Relaxed structures from a DFT study of an adlayer of (CH3)3CN on Mo/N-terminated β-Mo2N(001)

They can include metastable forms and reference structures, such as a clean host or a free molecule. Learned potentials proposed many of the starting structures, and made any amorphous part.

A slab (C4H9Mo108N55), relaxed in rev-vdW-DF2 with the first 108 atoms held:
176
Lattice="12.7318 0 0 0 12.7318 0 0 0 30" pbc="T T F"
Mo 2.132 0 6
Mo 6.376 0 6
Mo 10.62 0 6
Mo 2.132 4.244 6
Mo 6.376 4.244 6
Mo 10.62 4.244 6
Mo 2.132 8.488 6
Mo 6.376 8.488 6
Mo 10.62 8.488 6
N 0.01 0 6.094
N 4.254 0 6.094
N 8.498 0 6.094
N 0.01 4.244 6.094
N 4.254 4.244 6.094
N 8.498 4.244 6.094
N 0.01 8.488 6.094
N 4.254 8.488 6.094
N 8.498 8.488 6.094
Mo 0.01 2.122 6.189
Mo 4.254 2.122 6.189
Mo 8.498 2.122 6.189
Mo 0.01 6.366 6.189
Mo 4.254 6.366 6.189
Mo 8.498 6.366 6.189
Mo 0.01 10.61 6.189
Mo 4.254 10.61 6.189
Mo 8.498 10.61 6.189
Mo 2.132 2.122 7.997
Mo 6.376 2.122 7.997
Mo 10.62 2.122 7.997
Mo 2.132 6.366 7.997
Mo 6.376 6.366 7.997
Mo 10.62 6.366 7.997
Mo 2.132 10.61 7.997
Mo 6.376 10.61 7.997
Mo 10.62 10.61 7.997
N 2.132 0 8.091
N 6.376 0 8.091
N 10.62 0 8.091
N 2.132 4.244 8.091
N 6.376 4.244 8.091
N 10.62 4.244 8.091
N 2.132 8.488 8.091
N 6.376 8.488 8.091
N 10.62 8.488 8.091
Mo 0.01 0 8.185
Mo 4.254 0 8.185
Mo 8.498 0 8.185
Mo 0.01 4.244 8.185
Mo 4.254 4.244 8.185
Mo 8.498 4.244 8.185
Mo 0.01 8.488 8.185
Mo 4.254 8.488 8.185
Mo 8.498 8.488 8.185
Mo 0.01 2.122 9.993
Mo 4.254 2.122 9.993
Mo 8.498 2.122 9.993
Mo 0.01 6.366 9.993
Mo 4.254 6.366 9.993
Mo 8.498 6.366 9.993
Mo 0.01 10.61 9.993
Mo 4.254 10.61 9.993
Mo 8.498 10.61 9.993
N 2.132 2.122 10.088
N 6.376 2.122 10.088
N 10.62 2.122 10.088
N 2.132 6.366 10.088
N 6.376 6.366 10.088
N 10.62 6.366 10.088
N 2.132 10.61 10.088
N 6.376 10.61 10.088
N 10.62 10.61 10.088
Mo 2.132 0 10.182
Mo 6.376 0 10.182
Mo 10.62 0 10.182
Mo 2.132 4.244 10.182
Mo 6.376 4.244 10.182
Mo 10.62 4.244 10.182
Mo 2.132 8.488 10.182
Mo 6.376 8.488 10.182
Mo 10.62 8.488 10.182
Mo 0.01 0 11.99
Mo 4.254 0 11.99
Mo 8.498 0 11.99
Mo 0.01 4.244 11.99
Mo 4.254 4.244 11.99
Mo 8.498 4.244 11.99
Mo 0.01 8.488 11.99
Mo 4.254 8.488 11.99
Mo 8.498 8.488 11.99
N 0.01 2.122 12.084
N 4.254 2.122 12.084
N 8.498 2.122 12.084
N 0.01 6.366 12.084
N 4.254 6.366 12.084
N 8.498 6.366 12.084
N 0.01 10.61 12.084
N 4.254 10.61 12.084
N 8.498 10.61 12.084
Mo 2.132 2.122 12.178
Mo 6.376 2.122 12.178
Mo 10.62 2.122 12.178
Mo 2.132 6.366 12.178
Mo 6.376 6.366 12.178
Mo 10.62 6.366 12.178
Mo 2.132 10.61 12.178
Mo 6.376 10.61 12.178
Mo 10.62 10.61 12.178
N 8.498 4.244 14.047
N 8.498 0.008 14.079
N 0.012 4.244 14.056
Mo 2.132 4.245 14.147
N 4.252 4.244 14.056
Mo 6.37 4.244 14.14
Mo 10.626 4.244 14.138
N 0.008 8.492 14.056
Mo 2.133 8.504 14.145
N 4.258 8.493 14.056
N 8.498 8.48 14.077
N 0.008 12.728 14.056
Mo 2.133 12.716 14.145
N 4.258 12.728 14.058
Mo 6.381 0.003 14.172
Mo 10.616 0.002 14.165
Mo 8.499 2.121 14.242
Mo 8.499 6.368 14.241
Mo 6.381 8.485 14.169
Mo 10.615 8.486 14.164
Mo 0.079 10.61 14.242
Mo 4.193 10.611 14.249
Mo 8.495 10.611 14.18
Mo 4.272 2.118 14.27
Mo 12.722 2.118 14.27
Mo 4.272 6.371 14.27
Mo 12.723 6.372 14.27
Mo 2.131 2.123 15.967
Mo 6.393 2.118 15.979
Mo 10.606 2.117 15.978
Mo 8.497 4.245 16.039
Mo 2.131 6.367 15.967
Mo 6.394 6.37 15.98
Mo 10.604 6.371 15.98
Mo 2.133 10.61 15.983
Mo 6.52 10.61 16.02
Mo 10.466 10.61 16.032
Mo 4.271 4.245 16.055
Mo 12.722 4.245 16.054
Mo 0.013 8.502 16.056
Mo 4.248 8.492 16.056
Mo 8.498 8.66 16.087
Mo 8.494 12.562 16.087
Mo 0.013 12.721 16.057
Mo 4.247 12.73 16.058
N 6.34 0.033 16.323
N 10.653 0.039 16.313
N 2.131 4.245 16.298
N 6.385 4.244 16.311
N 10.609 4.243 16.311
N 10.655 8.447 16.311
N 2.132 8.492 16.319
N 6.342 8.454 16.317
N 2.131 12.73 16.319
N 8.537 10.603 17.218
C 8.495 10.635 18.725
H 8.372 0.087 18.79
H 6.384 11.194 18.791
H 9.064 8.535 18.941
H 6.679 9.429 18.88
H 10.036 12.174 18.922
H 10.439 9.669 18.966
C 7.052 10.415 19.198
C 8.989 12.002 19.213
C 9.394 9.53 19.289
H 6.988 10.465 20.296
H 8.913 12.075 20.309
H 9.364 9.53 20.39

A slab (C4H9Mo108N55), relaxed in rev-vdW-DF2 with the first 108 atoms held:
176
Lattice="12.7318 0 0 0 12.7318 0 0 0 30" pbc="T T F"
Mo 2.132 0 6
Mo 6.376 0 6
Mo 10.62 0 6
Mo 2.132 4.244 6
Mo 6.376 4.244 6
Mo 10.62 4.244 6
Mo 2.132 8.488 6
Mo 6.376 8.488 6
Mo 10.62 8.488 6
N 0.01 0 6.094
N 4.254 0 6.094
N 8.498 0 6.094
N 0.01 4.244 6.094
N 4.254 4.244 6.094
N 8.498 4.244 6.094
N 0.01 8.488 6.094
N 4.254 8.488 6.094
N 8.498 8.488 6.094
Mo 0.01 2.122 6.189
Mo 4.254 2.122 6.189
Mo 8.498 2.122 6.189
Mo 0.01 6.366 6.189
Mo 4.254 6.366 6.189
Mo 8.498 6.366 6.189
Mo 0.01 10.61 6.189
Mo 4.254 10.61 6.189
Mo 8.498 10.61 6.189
Mo 2.132 2.122 7.997
Mo 6.376 2.122 7.997
Mo 10.62 2.122 7.997
Mo 2.132 6.366 7.997
Mo 6.376 6.366 7.997
Mo 10.62 6.366 7.997
Mo 2.132 10.61 7.997
Mo 6.376 10.61 7.997
Mo 10.62 10.61 7.997
N 2.132 0 8.091
N 6.376 0 8.091
N 10.62 0 8.091
N 2.132 4.244 8.091
N 6.376 4.244 8.091
N 10.62 4.244 8.091
N 2.132 8.488 8.091
N 6.376 8.488 8.091
N 10.62 8.488 8.091
Mo 0.01 0 8.185
Mo 4.254 0 8.185
Mo 8.498 0 8.185
Mo 0.01 4.244 8.185
Mo 4.254 4.244 8.185
Mo 8.498 4.244 8.185
Mo 0.01 8.488 8.185
Mo 4.254 8.488 8.185
Mo 8.498 8.488 8.185
Mo 0.01 2.122 9.993
Mo 4.254 2.122 9.993
Mo 8.498 2.122 9.993
Mo 0.01 6.366 9.993
Mo 4.254 6.366 9.993
Mo 8.498 6.366 9.993
Mo 0.01 10.61 9.993
Mo 4.254 10.61 9.993
Mo 8.498 10.61 9.993
N 2.132 2.122 10.088
N 6.376 2.122 10.088
N 10.62 2.122 10.088
N 2.132 6.366 10.088
N 6.376 6.366 10.088
N 10.62 6.366 10.088
N 2.132 10.61 10.088
N 6.376 10.61 10.088
N 10.62 10.61 10.088
Mo 2.132 0 10.182
Mo 6.376 0 10.182
Mo 10.62 0 10.182
Mo 2.132 4.244 10.182
Mo 6.376 4.244 10.182
Mo 10.62 4.244 10.182
Mo 2.132 8.488 10.182
Mo 6.376 8.488 10.182
Mo 10.62 8.488 10.182
Mo 0.01 0 11.99
Mo 4.254 0 11.99
Mo 8.498 0 11.99
Mo 0.01 4.244 11.99
Mo 4.254 4.244 11.99
Mo 8.498 4.244 11.99
Mo 0.01 8.488 11.99
Mo 4.254 8.488 11.99
Mo 8.498 8.488 11.99
N 0.01 2.122 12.084
N 4.254 2.122 12.084
N 8.498 2.122 12.084
N 0.01 6.366 12.084
N 4.254 6.366 12.084
N 8.498 6.366 12.084
N 0.01 10.61 12.084
N 4.254 10.61 12.084
N 8.498 10.61 12.084
Mo 2.132 2.122 12.178
Mo 6.376 2.122 12.178
Mo 10.62 2.122 12.178
Mo 2.132 6.366 12.178
Mo 6.376 6.366 12.178
Mo 10.62 6.366 12.178
Mo 2.132 10.61 12.178
Mo 6.376 10.61 12.178
Mo 10.62 10.61 12.178
N 8.498 4.244 14.047
N 8.498 0.008 14.079
N 0.012 4.244 14.056
Mo 2.132 4.244 14.147
N 4.252 4.244 14.056
Mo 6.37 4.244 14.138
Mo 10.626 4.244 14.14
N 0.006 8.492 14.056
Mo 2.131 8.504 14.145
N 4.256 8.492 14.056
N 8.498 8.48 14.077
N 0.006 12.728 14.057
Mo 2.131 12.716 14.145
N 4.256 12.728 14.056
Mo 6.38 0.002 14.165
Mo 10.615 0.003 14.172
Mo 8.497 2.121 14.242
Mo 8.497 6.367 14.241
Mo 6.381 8.486 14.163
Mo 10.614 8.485 14.168
Mo 0.07 10.61 14.249
Mo 4.185 10.61 14.242
Mo 8.502 10.61 14.18
Mo 4.274 2.117 14.27
Mo 12.724 2.118 14.27
Mo 4.273 6.371 14.27
Mo 12.724 6.371 14.27
Mo 2.133 2.122 15.967
Mo 6.39 2.117 15.978
Mo 10.603 2.118 15.979
Mo 8.498 4.245 16.039
Mo 2.133 6.367 15.966
Mo 6.392 6.37 15.98
Mo 10.602 6.37 15.979
Mo 2.131 10.61 15.983
Mo 6.53 10.61 16.032
Mo 10.476 10.609 16.02
Mo 4.274 4.245 16.054
Mo 12.725 4.245 16.055
Mo 0.016 8.491 16.056
Mo 4.251 8.502 16.057
Mo 8.498 8.659 16.086
Mo 8.501 12.561 16.087
Mo 0.017 12.73 16.058
Mo 4.251 12.72 16.058
N 6.343 0.038 16.314
N 10.656 0.033 16.323
N 2.133 4.245 16.298
N 6.387 4.243 16.311
N 10.611 4.243 16.311
N 6.341 8.447 16.31
N 2.132 8.492 16.319
N 10.654 8.453 16.317
N 2.133 12.729 16.318
N 8.459 10.6 17.218
C 8.499 10.629 18.725
H 8.653 0.08 18.789
H 10.62 11.157 18.795
H 7.903 8.538 18.943
H 10.297 9.397 18.883
H 6.979 12.19 18.923
H 6.543 9.689 18.963
C 9.939 10.388 19.2
C 8.024 12.004 19.212
C 7.585 9.537 19.289
H 10.001 10.438 20.299
H 8.102 12.077 20.308
H 7.612 9.539 20.39

A slab (C8H18Mo108N56), relaxed in rev-vdW-DF2 with the first 108 atoms held:
190
Lattice="12.7318 0 0 0 12.7318 0 0 0 30" pbc="T T F"
Mo 2.132 0 6
Mo 6.376 0 6
Mo 10.62 0 6
Mo 2.132 4.244 6
Mo 6.376 4.244 6
Mo 10.62 4.244 6
Mo 2.132 8.488 6
Mo 6.376 8.488 6
Mo 10.62 8.488 6
N 0.01 0 6.094
N 4.254 0 6.094
N 8.498 0 6.094
N 0.01 4.244 6.094
N 4.254 4.244 6.094
N 8.498 4.244 6.094
N 0.01 8.488 6.094
N 4.254 8.488 6.094
N 8.498 8.488 6.094
Mo 0.01 2.122 6.189
Mo 4.254 2.122 6.189
Mo 8.498 2.122 6.189
Mo 0.01 6.366 6.189
Mo 4.254 6.366 6.189
Mo 8.498 6.366 6.189
Mo 0.01 10.61 6.189
Mo 4.254 10.61 6.189
Mo 8.498 10.61 6.189
Mo 2.132 2.122 7.997
Mo 6.376 2.122 7.997
Mo 10.62 2.122 7.997
Mo 2.132 6.366 7.997
Mo 6.376 6.366 7.997
Mo 10.62 6.366 7.997
Mo 2.132 10.61 7.997
Mo 6.376 10.61 7.997
Mo 10.62 10.61 7.997
N 2.132 0 8.091
N 6.376 0 8.091
N 10.62 0 8.091
N 2.132 4.244 8.091
N 6.376 4.244 8.091
N 10.62 4.244 8.091
N 2.132 8.488 8.091
N 6.376 8.488 8.091
N 10.62 8.488 8.091
Mo 0.01 0 8.185
Mo 4.254 0 8.185
Mo 8.498 0 8.185
Mo 0.01 4.244 8.185
Mo 4.254 4.244 8.185
Mo 8.498 4.244 8.185
Mo 0.01 8.488 8.185
Mo 4.254 8.488 8.185
Mo 8.498 8.488 8.185
Mo 0.01 2.122 9.993
Mo 4.254 2.122 9.993
Mo 8.498 2.122 9.993
Mo 0.01 6.366 9.993
Mo 4.254 6.366 9.993
Mo 8.498 6.366 9.993
Mo 0.01 10.61 9.993
Mo 4.254 10.61 9.993
Mo 8.498 10.61 9.993
N 2.132 2.122 10.088
N 6.376 2.122 10.088
N 10.62 2.122 10.088
N 2.132 6.366 10.088
N 6.376 6.366 10.088
N 10.62 6.366 10.088
N 2.132 10.61 10.088
N 6.376 10.61 10.088
N 10.62 10.61 10.088
Mo 2.132 0 10.182
Mo 6.376 0 10.182
Mo 10.62 0 10.182
Mo 2.132 4.244 10.182
Mo 6.376 4.244 10.182
Mo 10.62 4.244 10.182
Mo 2.132 8.488 10.182
Mo 6.376 8.488 10.182
Mo 10.62 8.488 10.182
Mo 0.01 0 11.99
Mo 4.254 0 11.99
Mo 8.498 0 11.99
Mo 0.01 4.244 11.99
Mo 4.254 4.244 11.99
Mo 8.498 4.244 11.99
Mo 0.01 8.488 11.99
Mo 4.254 8.488 11.99
Mo 8.498 8.488 11.99
N 0.01 2.122 12.084
N 4.254 2.122 12.084
N 8.498 2.122 12.084
N 0.01 6.366 12.084
N 4.254 6.366 12.084
N 8.498 6.366 12.084
N 0.01 10.61 12.084
N 4.254 10.61 12.084
N 8.498 10.61 12.084
Mo 2.132 2.122 12.178
Mo 6.376 2.122 12.178
Mo 10.62 2.122 12.178
Mo 2.132 6.366 12.178
Mo 6.376 6.366 12.178
Mo 10.62 6.366 12.178
Mo 2.132 10.61 12.178
Mo 6.376 10.61 12.178
Mo 10.62 10.61 12.178
N 4.248 0.007 14.049
N 0.018 8.483 14.05
Mo 6.38 0.018 14.137
N 8.5 0.005 14.055
N 4.255 4.234 14.072
N 8.5 4.244 14.056
N 0.012 4.255 14.074
N 4.26 8.499 14.076
N 8.499 8.485 14.053
Mo 10.616 8.467 14.139
N 0.005 12.722 14.076
Mo 0.03 2.124 14.185
Mo 4.317 2.13 14.228
Mo 2.134 4.234 14.17
Mo 6.367 4.224 14.165
Mo 10.63 4.263 14.172
Mo 4.225 6.364 14.184
Mo 8.591 6.363 14.242
Mo 12.698 6.361 14.239
Mo 2.147 8.5 14.162
Mo 6.374 8.494 14.155
Mo 0.027 10.608 14.248
Mo 2.119 12.723 14.161
Mo 10.621 12.722 14.166
Mo 8.416 2.127 14.253
Mo 4.241 10.614 14.251
Mo 8.495 10.609 14.274
Mo 4.257 0.001 16.041
Mo 1.983 2.125 16.025
Mo 6.373 2.129 15.991
Mo 10.765 2.114 16.018
Mo 2.236 6.363 15.995
Mo 6.227 6.37 16.032
Mo 10.63 6.362 15.99
Mo 12.73 8.502 16.041
Mo 2.139 10.608 15.988
Mo 6.368 10.609 15.98
Mo 10.629 10.611 15.977
Mo 8.47 0.002 16.054
Mo 0.029 0.173 16.085
Mo 12.715 4.059 16.085
Mo 8.494 4.263 16.053
Mo 4.261 4.433 16.086
Mo 4.22 8.304 16.088
Mo 8.518 8.476 16.054
N 6.362 0.011 16.322
N 6.409 4.21 16.324
N 2.13 4.258 16.289
N 10.58 4.273 16.333
N 2.087 8.512 16.323
N 6.407 8.537 16.288
N 10.627 8.48 16.323
N 2.171 12.695 16.317
N 10.583 12.69 16.305
N 0.021 2.113 17.23
N 4.385 6.388 17.237
C 12.707 2.094 18.735
C 4.334 6.369 18.738
H 10.682 1.28 18.827
H 4.175 4.188 18.819
H 2.21 5.868 18.752
H 0.114 12.646 18.848
H 1.688 0.753 18.95
H 10.756 3.071 18.856
H 0.281 4.249 18.913
H 2.549 7.621 18.888
H 1.786 3.289 18.961
H 5.846 4.806 18.957
H 6.29 7.307 18.995
H 4.933 8.461 18.952
C 11.247 2.148 19.206
C 4.801 4.997 19.242
C 2.89 6.619 19.193
C 0.63 0.807 19.25
C 0.732 3.309 19.282
C 5.245 7.463 19.308
H 0.573 0.753 20.349
H 11.19 2.131 20.306
H 4.718 4.935 20.339
H 2.8 6.544 20.288
H 0.698 3.33 20.383
H 5.204 7.466 20.408

A slab (C8H18Mo108N56), relaxed in rev-vdW-DF2 with the first 108 atoms held:
190
Lattice="12.7318 0 0 0 12.7318 0 0 0 30" pbc="T T F"
Mo 2.132 0 6
Mo 6.376 0 6
Mo 10.62 0 6
Mo 2.132 4.244 6
Mo 6.376 4.244 6
Mo 10.62 4.244 6
Mo 2.132 8.488 6
Mo 6.376 8.488 6
Mo 10.62 8.488 6
N 0.01 0 6.094
N 4.254 0 6.094
N 8.498 0 6.094
N 0.01 4.244 6.094
N 4.254 4.244 6.094
N 8.498 4.244 6.094
N 0.01 8.488 6.094
N 4.254 8.488 6.094
N 8.498 8.488 6.094
Mo 0.01 2.122 6.189
Mo 4.254 2.122 6.189
Mo 8.498 2.122 6.189
Mo 0.01 6.366 6.189
Mo 4.254 6.366 6.189
Mo 8.498 6.366 6.189
Mo 0.01 10.61 6.189
Mo 4.254 10.61 6.189
Mo 8.498 10.61 6.189
Mo 2.132 2.122 7.997
Mo 6.376 2.122 7.997
Mo 10.62 2.122 7.997
Mo 2.132 6.366 7.997
Mo 6.376 6.366 7.997
Mo 10.62 6.366 7.997
Mo 2.132 10.61 7.997
Mo 6.376 10.61 7.997
Mo 10.62 10.61 7.997
N 2.132 0 8.091
N 6.376 0 8.091
N 10.62 0 8.091
N 2.132 4.244 8.091
N 6.376 4.244 8.091
N 10.62 4.244 8.091
N 2.132 8.488 8.091
N 6.376 8.488 8.091
N 10.62 8.488 8.091
Mo 0.01 0 8.185
Mo 4.254 0 8.185
Mo 8.498 0 8.185
Mo 0.01 4.244 8.185
Mo 4.254 4.244 8.185
Mo 8.498 4.244 8.185
Mo 0.01 8.488 8.185
Mo 4.254 8.488 8.185
Mo 8.498 8.488 8.185
Mo 0.01 2.122 9.993
Mo 4.254 2.122 9.993
Mo 8.498 2.122 9.993
Mo 0.01 6.366 9.993
Mo 4.254 6.366 9.993
Mo 8.498 6.366 9.993
Mo 0.01 10.61 9.993
Mo 4.254 10.61 9.993
Mo 8.498 10.61 9.993
N 2.132 2.122 10.088
N 6.376 2.122 10.088
N 10.62 2.122 10.088
N 2.132 6.366 10.088
N 6.376 6.366 10.088
N 10.62 6.366 10.088
N 2.132 10.61 10.088
N 6.376 10.61 10.088
N 10.62 10.61 10.088
Mo 2.132 0 10.182
Mo 6.376 0 10.182
Mo 10.62 0 10.182
Mo 2.132 4.244 10.182
Mo 6.376 4.244 10.182
Mo 10.62 4.244 10.182
Mo 2.132 8.488 10.182
Mo 6.376 8.488 10.182
Mo 10.62 8.488 10.182
Mo 0.01 0 11.99
Mo 4.254 0 11.99
Mo 8.498 0 11.99
Mo 0.01 4.244 11.99
Mo 4.254 4.244 11.99
Mo 8.498 4.244 11.99
Mo 0.01 8.488 11.99
Mo 4.254 8.488 11.99
Mo 8.498 8.488 11.99
N 0.01 2.122 12.084
N 4.254 2.122 12.084
N 8.498 2.122 12.084
N 0.01 6.366 12.084
N 4.254 6.366 12.084
N 8.498 6.366 12.084
N 0.01 10.61 12.084
N 4.254 10.61 12.084
N 8.498 10.61 12.084
Mo 2.132 2.122 12.178
Mo 6.376 2.122 12.178
Mo 10.62 2.122 12.178
Mo 2.132 6.366 12.178
Mo 6.376 6.366 12.178
Mo 10.62 6.366 12.178
Mo 2.132 10.61 12.178
Mo 6.376 10.61 12.178
Mo 10.62 10.61 12.178
N 8.505 4.249 14.05
N 0.002 12.726 14.05
N 8.493 0.01 14.077
N 0.015 4.234 14.077
N 4.253 4.248 14.054
Mo 6.372 4.262 14.137
N 0.01 8.499 14.074
N 4.254 8.488 14.055
N 8.499 8.477 14.073
Mo 2.135 12.712 14.137
N 4.254 12.728 14.054
Mo 6.377 0.007 14.158
Mo 10.605 0.013 14.166
Mo 2.131 4.237 14.158
Mo 10.634 4.23 14.165
Mo 4.346 6.37 14.244
Mo 8.45 6.371 14.237
Mo 12.715 6.367 14.185
Mo 2.122 8.507 14.166
Mo 6.386 8.469 14.164
Mo 10.621 8.487 14.174
Mo 0.058 10.604 14.237
Mo 4.163 10.605 14.243
Mo 8.524 10.609 14.185
Mo 4.254 2.122 14.274
Mo 8.511 2.124 14.25
Mo 12.729 2.12 14.25
Mo 0.02 0.012 16.041
Mo 2.125 2.125 15.979
Mo 6.382 2.12 15.978
Mo 10.621 2.123 15.989
Mo 8.487 4.232 16.041
Mo 1.983 6.359 16.033
Mo 6.383 6.372 15.989
Mo 10.734 6.37 15.998
Mo 2.126 10.604 15.99
Mo 6.525 10.616 16.034
Mo 10.505 10.607 15.998
Mo 4.277 4.256 16.054
Mo 12.711 4.425 16.088
Mo 0.028 8.297 16.086
Mo 4.255 8.488 16.053
Mo 8.482 8.679 16.084
Mo 8.527 12.55 16.089
Mo 4.231 12.719 16.054
N 6.342 0.048 16.293
N 10.662 0.027 16.325
N 2.165 4.196 16.294
N 10.577 4.219 16.325
N 6.386 4.253 16.322
N 2.17 8.523 16.323
N 6.34 8.452 16.323
N 10.621 8.489 16.295
N 2.122 12.724 16.322
N 0.117 6.357 17.235
N 8.39 10.62 17.236
C 0.062 6.37 18.737
C 8.445 10.605 18.737
H 10.854 5.367 18.847
H 10.758 7.157 18.792
H 8.339 8.422 18.844
H 10.481 9.819 18.791
H 10.384 11.608 18.839
H 8.112 0.026 18.925
H 0.395 4.216 18.917
H 0.168 8.552 18.852
H 1.886 5.192 18.988
H 1.753 7.739 18.966
H 6.756 9.236 18.972
H 6.621 11.781 18.991
C 11.329 6.3 19.191
C 9.911 10.676 19.189
C 0.827 5.162 19.291
C 0.694 7.667 19.26
C 7.816 9.307 19.258
C 7.679 11.81 19.296
H 11.255 6.332 20.29
H 9.987 10.649 20.288
H 0.777 5.142 20.391
H 0.627 7.718 20.358
H 7.89 9.249 20.355
H 7.729 11.826 20.396

A slab (C8H18Mo108N56), relaxed in rev-vdW-DF2 with the first 108 atoms held:
190
Lattice="12.7318 0 0 0 12.7318 0 0 0 30" pbc="T T F"
Mo 2.132 0 6
Mo 6.376 0 6
Mo 10.62 0 6
Mo 2.132 4.244 6
Mo 6.376 4.244 6
Mo 10.62 4.244 6
Mo 2.132 8.488 6
Mo 6.376 8.488 6
Mo 10.62 8.488 6
N 0.01 0 6.094
N 4.254 0 6.094
N 8.498 0 6.094
N 0.01 4.244 6.094
N 4.254 4.244 6.094
N 8.498 4.244 6.094
N 0.01 8.488 6.094
N 4.254 8.488 6.094
N 8.498 8.488 6.094
Mo 0.01 2.122 6.189
Mo 4.254 2.122 6.189
Mo 8.498 2.122 6.189
Mo 0.01 6.366 6.189
Mo 4.254 6.366 6.189
Mo 8.498 6.366 6.189
Mo 0.01 10.61 6.189
Mo 4.254 10.61 6.189
Mo 8.498 10.61 6.189
Mo 2.132 2.122 7.997
Mo 6.376 2.122 7.997
Mo 10.62 2.122 7.997
Mo 2.132 6.366 7.997
Mo 6.376 6.366 7.997
Mo 10.62 6.366 7.997
Mo 2.132 10.61 7.997
Mo 6.376 10.61 7.997
Mo 10.62 10.61 7.997
N 2.132 0 8.091
N 6.376 0 8.091
N 10.62 0 8.091
N 2.132 4.244 8.091
N 6.376 4.244 8.091
N 10.62 4.244 8.091
N 2.132 8.488 8.091
N 6.376 8.488 8.091
N 10.62 8.488 8.091
Mo 0.01 0 8.185
Mo 4.254 0 8.185
Mo 8.498 0 8.185
Mo 0.01 4.244 8.185
Mo 4.254 4.244 8.185
Mo 8.498 4.244 8.185
Mo 0.01 8.488 8.185
Mo 4.254 8.488 8.185
Mo 8.498 8.488 8.185
Mo 0.01 2.122 9.993
Mo 4.254 2.122 9.993
Mo 8.498 2.122 9.993
Mo 0.01 6.366 9.993
Mo 4.254 6.366 9.993
Mo 8.498 6.366 9.993
Mo 0.01 10.61 9.993
Mo 4.254 10.61 9.993
Mo 8.498 10.61 9.993
N 2.132 2.122 10.088
N 6.376 2.122 10.088
N 10.62 2.122 10.088
N 2.132 6.366 10.088
N 6.376 6.366 10.088
N 10.62 6.366 10.088
N 2.132 10.61 10.088
N 6.376 10.61 10.088
N 10.62 10.61 10.088
Mo 2.132 0 10.182
Mo 6.376 0 10.182
Mo 10.62 0 10.182
Mo 2.132 4.244 10.182
Mo 6.376 4.244 10.182
Mo 10.62 4.244 10.182
Mo 2.132 8.488 10.182
Mo 6.376 8.488 10.182
Mo 10.62 8.488 10.182
Mo 0.01 0 11.99
Mo 4.254 0 11.99
Mo 8.498 0 11.99
Mo 0.01 4.244 11.99
Mo 4.254 4.244 11.99
Mo 8.498 4.244 11.99
Mo 0.01 8.488 11.99
Mo 4.254 8.488 11.99
Mo 8.498 8.488 11.99
N 0.01 2.122 12.084
N 4.254 2.122 12.084
N 8.498 2.122 12.084
N 0.01 6.366 12.084
N 4.254 6.366 12.084
N 8.498 6.366 12.084
N 0.01 10.61 12.084
N 4.254 10.61 12.084
N 8.498 10.61 12.084
Mo 2.132 2.122 12.178
Mo 6.376 2.122 12.178
Mo 10.62 2.122 12.178
Mo 2.132 6.366 12.178
Mo 6.376 6.366 12.178
Mo 10.62 6.366 12.178
Mo 2.132 10.61 12.178
Mo 6.376 10.61 12.178
Mo 10.62 10.61 12.178
N 8.506 4.249 14.05
N 8.492 0.01 14.078
N 0.015 4.234 14.076
N 4.254 4.248 14.053
Mo 6.372 4.264 14.137
N 0.009 8.499 14.074
N 4.254 8.488 14.055
N 8.499 8.477 14.073
N 0.001 12.727 14.05
Mo 2.136 12.713 14.137
N 4.254 12.728 14.054
Mo 6.376 0.007 14.158
Mo 10.606 0.014 14.168
Mo 2.131 4.238 14.156
Mo 10.635 4.231 14.165
Mo 4.346 6.371 14.243
Mo 8.449 6.372 14.237
Mo 12.715 6.368 14.185
Mo 2.122 8.507 14.166
Mo 6.387 8.469 14.165
Mo 10.619 8.488 14.173
Mo 0.058 10.605 14.237
Mo 4.162 10.606 14.244
Mo 8.525 10.61 14.185
Mo 4.254 2.123 14.274
Mo 8.512 2.124 14.251
Mo 12.729 2.121 14.25
Mo 0.022 0.014 16.041
Mo 2.125 2.125 15.979
Mo 6.381 2.12 15.977
Mo 10.621 2.123 15.989
Mo 8.488 4.234 16.04
Mo 1.983 6.36 16.032
Mo 6.383 6.372 15.99
Mo 10.734 6.37 15.999
Mo 2.127 10.604 15.99
Mo 6.525 10.618 16.033
Mo 10.505 10.606 15.997
Mo 4.277 4.258 16.053
Mo 12.713 4.426 16.088
Mo 0.026 8.297 16.085
Mo 4.255 8.49 16.053
Mo 8.478 8.681 16.086
Mo 8.531 12.552 16.088
Mo 4.231 12.721 16.054
N 6.344 0.048 16.294
N 10.665 0.025 16.328
N 2.166 4.196 16.291
N 10.578 4.217 16.324
N 6.387 4.253 16.323
N 2.169 8.523 16.324
N 6.338 8.452 16.323
N 10.619 8.487 16.293
N 2.123 12.723 16.323
N 0.118 6.35 17.235
N 8.389 10.612 17.236
C 0.069 6.377 18.737
C 8.439 10.639 18.738
H 8.547 0.091 18.823
H 10.693 6.951 18.772
H 12.704 8.563 18.809
H 10.545 11.22 18.786
H 10.974 5.186 18.881
H 10.266 9.452 18.861
H 6.888 12.166 18.945
H 0.607 4.27 18.955
H 1.997 5.384 18.992
H 1.625 7.898 18.952
H 7.902 8.531 18.953
H 6.512 9.644 18.994
C 11.35 6.171 19.197
C 0.574 7.737 19.236
C 9.89 10.431 19.196
C 7.935 11.998 19.239
C 0.949 5.259 19.308
C 7.56 9.519 19.308
H 11.272 6.231 20.295
H 0.491 7.807 20.332
H 9.967 10.47 20.294
H 8.008 12.061 20.336
H 0.911 5.259 20.409
H 7.601 9.517 20.409
